Computed properties of CsTiO6Br (P312)

This crystal was modelled from CsTiO6I (P312; itself a constructed crystal) by replacing I by Br.

r2SCAN: meta-GGA DFT (our DFT code), gave the structure
G0W0@PBE: many-body GW (VASP), at the r2SCAN geometry
PBEsol: plane-wave DFT (our DFT code), relaxed for itself

Computing times, on virtual CPUs of a shared AMD EPYC server
Method | k-points | One run
r2SCAN (our DFT code) | 6×6×4 | 36 s on 1 CPU
PBEsol (our DFT code) | 6×6×4 | 19 s on 1 CPU
r2SCAN+D3(BJ) (our DFT code) | 6×6×4 | 22 s on 1 CPU
TASK (VASP) | 6×6×4 | not given
DSH (VASP) | 4×4×2 | not given
HSE06 (VASP) | 4×4×2 | not given
G0W0@PBE (VASP) | 4×4×3 | not given
QSGW (VASP) | 2×2×2 | not given
PBEsol+DMFT (w2dynamics) | 8×8×6 | not given
One run is the wall time to compute the 9-atom cell from scratch, at fixed geometry with those k-points, plus any analysis of its bands, orbitals and charges, which differs between methods. One run of DSH (VASP) leaves out the run for its permittivity. DMFT's k-points and times are for primitive cells, which can have fewer atoms, and one run covers its bands and all the iterations of its loop.

The G0W0@PBE gap is rough, as its basis and k-mesh aren't fully converged. The formation energy's elemental references include the Br2 molecule.

The crystal is trigonal (P312). Its primitive cell in extended XYZ format, in Å:
9
Lattice="-2.5182 4.3616 0 -2.5182 -4.3616 0 0 0 6.7583" pbc="T T T"
O -1.065 1.622 4.415
O -3.39 2.628 4.415
O -3.099 0.112 4.415
O -3.971 1.622 2.343
O -1.646 2.628 2.343
O -1.937 0.112 2.343
Ti -2.518 -1.454 3.379
Br -2.518 1.454 3.379
Cs 0 0 0

Property | r2SCAN | G0W0@PBE | PBEsol
Band gap (eV) | 1.59 | 2.97 | 1.04
Formation energy (eV/atom) | −1.196 | n/a | −1.204
Volume per atom (Å³) | 16.50 | n/a | 16.30
Mean static permittivity | 10.9 | n/a | n/a

In r2SCAN the gap is indirect; the valence edge is mainly O p; the conduction edge is mainly O p and Ti d. QSGW tends to overestimate gaps. The self-consistent QSGW in the program VASP gives a band gap of 4.54 eV. The hybrid DSH in the program VASP disagrees on the band gap, giving 4.60 eV. TASK in the program GPAW has no result, as it didn't converge within the allowed steps. Dynamical mean-field theory (PBEsol+DMFT in w2dynamics; U = 4.6 eV and J = 0.57 eV on Ti d; a static U of 3 eV on Br p and 8 eV on O p) describes the paramagnet at 600 K. Such results depend on U and J, and a gap is typically 0.6 eV off. The paramagnet is an insulator, whose states are 1% Ti d just below the gap and 37% just above. It has a gap of about 2.7 eV and no large unscreened d moment.

At 0 K, r2SCAN finds no imaginary vibration at the zone centre.